Relaxed structures from a DFT study of an O vacancy holding one H in amorphous Ga-Zn oxide (Ga:Zn = 2:1)

They can include metastable forms and reference structures, such as a clean host or a free molecule. Learned potentials proposed many of the starting structures, and made any amorphous part.

A periodic cell (Ga48HO95Zn24, charge +1), relaxed in r2SCAN:
168
Lattice="12.835 0 0 0 12.835 0 0 0 12.835" pbc="T T T"
Ga 9.204 7.994 0.039
Ga 5.012 2.118 0.087
Ga 2.857 4.252 0.082
O 9.218 3.847 0.223
Ga 10.858 3.282 0.333
O 1.391 10.022 0.253
O 3.89 8.521 0.39
O 6.744 2.519 0.528
O 9.019 0.335 0.569
O 9.418 9.822 0.626
O 11.533 12.097 0.555
Ga 1.867 1.442 0.705
O 5.612 6.006 0.879
O 10.896 7.221 0.852
Ga 3.249 10.147 0.86
O 0.763 6.972 1.101
O 3.591 1.676 1.176
Ga 0.215 11.169 1.163
Ga 4.074 7 1.379
Ga 7.603 1.151 1.506
O 8.544 7.032 1.522
H 2.366 4.061 1.613
O 6.212 12.826 1.595
O 12.023 9.761 1.934
Zn 10.597 0.405 1.998
O 11.034 2.502 2
Ga 6.868 6.648 2.034
Zn 1.562 5.515 2.151
Ga 0.08 8.197 2.317
Ga 10.224 10.015 2.297
O 1.027 1.71 2.396
O 12.7 4.747 2.598
Ga 10.111 6.928 2.609
O 5.557 7.882 2.567
O 3.623 10.642 2.602
O 4.976 3.798 2.769
O 1.03 11.644 2.778
O 8.179 2.176 2.894
Ga 12.604 2.973 2.918
O 3.177 6.319 2.927
Zn 3.693 2.319 3.038
O 9.816 11.67 2.95
Zn 5.043 12.066 2.955
Zn 9.581 3.451 3.175
Zn 6.766 3.494 3.29
O 1.562 8.662 3.331
O 7.259 5.446 3.402
O 9.555 8.676 3.379
O 11.807 7.309 3.47
O 10.167 5.295 3.589
Ga 0.548 0.338 3.659
Ga 2.132 10.377 3.688
O 11.57 0.628 3.863
O 4.459 0.808 3.9
Ga 4.114 4.96 3.873
Ga 5.66 9.033 3.963
O 6.14 10.809 4.039
O 2.768 3.676 4.165
Ga 12.06 5.663 4.267
Zn 2.05 7.306 4.594
Ga 10.133 12.028 4.741
O 12.623 3.101 4.774
O 0.975 5.687 4.943
O 7.066 8.073 4.891
Ga 6.806 6.191 5.009
Ga 8.711 8.946 4.998
O 6.655 2.823 5.164
O 9.652 3.119 5.197
O 5.004 5.877 5.216
O 4.294 9.005 5.189
O 1.325 0.576 5.271
Ga 5.427 1.427 5.313
Ga 1.378 3.89 5.309
O 8.668 10.782 5.356
O 2.127 10.644 5.457
Zn 11.226 1.905 5.559
Zn 9.656 5.011 5.61
Ga 6.948 11.377 5.612
O 11.489 11.285 5.699
O 9.493 0.616 5.822
Ga 8.204 2.055 5.847
O 6.807 0.353 5.991
O 11.344 5.765 6.074
Ga 2.861 0.695 6.272
O 7.945 5.558 6.294
Zn 4.454 7.446 6.342
Ga 3.927 10.504 6.266
O 4.222 12.32 6.31
O 4.05 2.134 6.36
O 2.556 7.17 6.461
O 9.584 8.398 6.479
Zn 0.131 12.332 6.52
O 12.609 8.579 6.585
Zn 11.026 9.728 6.716
Zn 1.398 9.435 6.938
O 5.962 10.601 7.049
O 1.806 3.929 7.1
O 11.869 1.009 7.24
Ga 12 7.008 7.256
Ga 1.998 5.733 7.444
Zn 9.944 0.044 7.631
O 8.056 2.888 7.661
Zn 5.665 12.474 7.822
O 1.939 0.543 7.902
Zn 4.718 3.003 7.945
Ga 7.44 4.681 7.874
Zn 9.034 7.334 7.921
O 3.035 10.096 7.852
O 5.427 7.531 7.96
O 0.495 11.077 8.032
O 5.629 4.651 8.256
O 0.521 6.357 8.385
O 10.423 10.998 8.438
Zn 1.863 2.475 8.522
Zn 5.953 9.301 8.512
O 10.874 7.564 8.619
O 8.035 12.592 8.566
O 5.912 1.45 8.714
Ga 2.306 11.659 8.667
O 8.207 5.994 8.927
Ga 11.87 1.432 9.019
Ga 7.779 1.598 9.015
Ga 4.822 6.152 9.005
O 2.935 5.888 9.096
O 10.066 1.379 9.22
O 4.156 12.265 9.277
Ga 12.051 11.052 9.353
O 3.507 2.571 9.459
O 7.761 9.658 9.51
Ga 8.805 11.153 9.459
O 0.184 2.767 9.59
Ga 1.46 6.801 9.943
Ga 4.503 1.135 9.954
O 12.287 12.735 10.173
Ga 11.358 7.876 10.324
O 5.171 9.453 10.421
O 1.992 11.133 10.426
O 12.28 9.588 10.524
O 2.219 8.293 10.617
O 5.143 6.58 10.736
Zn 3.972 10.98 10.742
O 8.04 2.023 10.804
Zn 8.032 6.491 10.769
O 9.617 11.783 11.031
Zn 9.592 0.914 11.079
O 12.739 6.809 11.061
O 9.856 7.45 11.219
Ga 6.868 9.444 11.18
Ga 1.219 9.704 11.234
Ga 0.094 3.188 11.349
O 7.096 4.859 11.402
Zn 4.021 8.024 11.355
O 5.15 0.865 11.617
Ga 12.308 0.185 11.993
O 11.56 1.938 11.956
Ga 5.42 5.317 12.031
O 7.47 7.953 12.007
Ga 7.811 3.344 12.06
O 7.161 11.002 12.117
O 4.456 3.715 12.175
O 1.631 2.897 12.308
O 12.111 4.484 12.435
O 4.014 11.332 12.604
O 3.164 6.013 12.711
Ga 8.871 11.418 12.689
Zn 5.718 12.122 12.714
Ga 12.271 6.344 12.829
O 1.093 12.832 12.825

A periodic cell (Ga48HO95Zn24, charge +1), relaxed in HSE06:
168
Lattice="12.835 0 0 0 12.835 0 0 0 12.835" pbc="T T T"
Ga 9.185 7.999 0.042
Ga 5.053 2.085 0.07
O 9.272 3.837 0.158
Ga 2.927 4.11 0.247
O 2.921 5.91 0.246
O 1.384 10.037 0.247
Ga 10.909 3.29 0.316
O 3.84 8.472 0.409
O 6.781 2.508 0.485
O 11.549 12.123 0.546
O 9.022 0.322 0.597
O 9.408 9.828 0.619
Ga 1.891 1.411 0.719
O 10.83 7.182 0.836
O 5.6 6.025 0.864
Ga 3.235 10.12 0.858
O 0.663 7.116 1.044
O 3.625 1.66 1.156
Ga 0.213 11.181 1.162
Ga 4.071 6.988 1.44
Ga 7.612 1.152 1.504
O 8.511 7.06 1.533
O 6.199 0.02 1.582
H 2.374 3.873 1.743
Zn 1.618 5.659 1.934
O 11.992 9.797 1.936
Zn 10.609 0.395 2.001
O 11.106 2.561 1.996
Ga 6.851 6.649 2.042
Ga 0.042 8.246 2.34
Ga 10.195 10.024 2.296
O 1.043 1.699 2.397
O 0.006 4.82 2.63
Ga 10.098 6.92 2.6
O 5.541 7.876 2.577
O 3.598 10.648 2.587
O 4.973 3.827 2.787
O 1.01 11.652 2.783
O 8.185 2.209 2.861
Ga 12.695 3.046 2.876
Zn 5.037 12.071 2.95
Zn 3.701 2.336 3.028
O 3.166 6.336 3.012
O 9.794 11.671 2.956
Zn 9.633 3.427 3.166
Zn 6.766 3.506 3.298
O 1.537 8.67 3.336
O 7.254 5.459 3.406
O 9.547 8.675 3.37
O 11.787 7.324 3.469
O 10.203 5.286 3.558
Ga 0.53 0.352 3.659
Ga 2.111 10.382 3.676
O 11.552 0.617 3.852
O 4.469 0.823 3.889
Ga 4.092 4.954 3.913
Ga 5.655 9.028 3.973
O 6.125 10.802 4.032
O 2.794 3.654 4.234
Ga 12.093 5.694 4.265
Zn 2.069 7.282 4.575
O 12.644 3.091 4.733
Ga 10.105 12.033 4.741
O 7.065 8.071 4.882
Ga 6.797 6.195 5.012
Ga 8.703 8.953 4.982
O 0.958 5.696 5.076
O 6.665 2.795 5.152
O 9.657 3.118 5.19
O 5.007 5.871 5.243
O 4.315 8.997 5.212
O 1.321 0.551 5.267
Ga 5.426 1.416 5.312
Ga 1.371 3.885 5.317
O 8.641 10.782 5.339
O 2.124 10.618 5.444
Zn 11.238 1.908 5.53
Zn 9.65 5.013 5.57
Ga 6.926 11.367 5.611
O 11.454 11.302 5.705
O 9.477 0.625 5.819
Ga 8.214 2.065 5.846
O 6.78 0.331 6.002
O 11.312 5.797 6.049
Ga 2.849 0.693 6.275
O 7.938 5.549 6.284
Ga 3.903 10.492 6.258
O 4.194 12.303 6.284
O 4.064 2.104 6.38
Zn 4.448 7.438 6.374
O 2.546 7.218 6.463
O 9.563 8.418 6.466
Zn 0.11 12.328 6.512
O 12.581 8.601 6.596
Zn 11.005 9.745 6.726
Zn 1.397 9.417 6.92
O 1.804 3.933 7.104
O 5.951 10.599 7.054
O 11.884 1.03 7.23
Ga 11.971 7.026 7.233
Ga 1.942 5.755 7.383
Zn 9.972 0.087 7.636
O 8.034 2.889 7.656
O 3.024 10.101 7.847
Zn 5.604 12.472 7.786
O 1.951 0.553 7.911
Ga 7.43 4.687 7.868
Zn 9.03 7.328 7.89
Zn 4.724 2.995 7.956
O 5.397 7.508 8.016
O 0.493 11.092 8.028
O 5.629 4.648 8.283
O 0.491 6.378 8.352
O 10.439 11.01 8.45
Zn 1.891 2.501 8.526
Zn 5.947 9.291 8.509
O 10.853 7.574 8.604
O 8.1 12.623 8.567
O 5.899 1.42 8.709
Ga 2.291 11.657 8.66
O 8.219 5.986 8.906
Ga 11.921 1.454 9.011
Ga 7.747 1.595 8.993
Ga 4.767 6.12 9.033
O 2.885 5.888 9.05
O 10.128 1.437 9.206
O 4.139 12.257 9.275
Ga 12.066 11.066 9.356
Ga 8.822 11.164 9.449
O 3.528 2.566 9.477
O 7.757 9.689 9.505
O 0.224 2.779 9.607
Ga 1.436 6.805 9.901
Ga 4.496 1.115 9.951
O 12.298 12.745 10.176
Ga 11.354 7.894 10.295
O 5.183 9.429 10.429
O 1.985 11.103 10.412
O 12.283 9.591 10.511
O 2.203 8.26 10.643
Zn 3.96 10.962 10.723
O 8.047 2.008 10.77
O 4.963 6.468 10.804
Zn 8.132 6.479 10.751
Zn 9.617 0.91 11.001
O 12.713 6.807 11.018
O 9.612 11.793 11.03
O 9.872 7.474 11.22
Ga 6.886 9.449 11.17
Ga 1.213 9.687 11.239
Ga 0.152 3.2 11.365
O 7.163 4.856 11.387
Zn 4.03 8.052 11.366
O 5.152 0.838 11.605
Ga 12.341 0.202 11.993
O 11.619 1.954 11.96
Ga 7.863 3.319 12.028
Ga 5.52 5.273 12.047
O 7.477 7.939 11.965
O 7.173 10.991 12.123
O 4.498 3.724 12.223
O 1.665 2.86 12.331
O 12.162 4.502 12.441
O 4.044 11.258 12.59
Ga 8.876 11.429 12.686
Zn 5.72 12.096 12.721
Ga 12.234 6.383 12.79
O 1.113 12.813 12.833
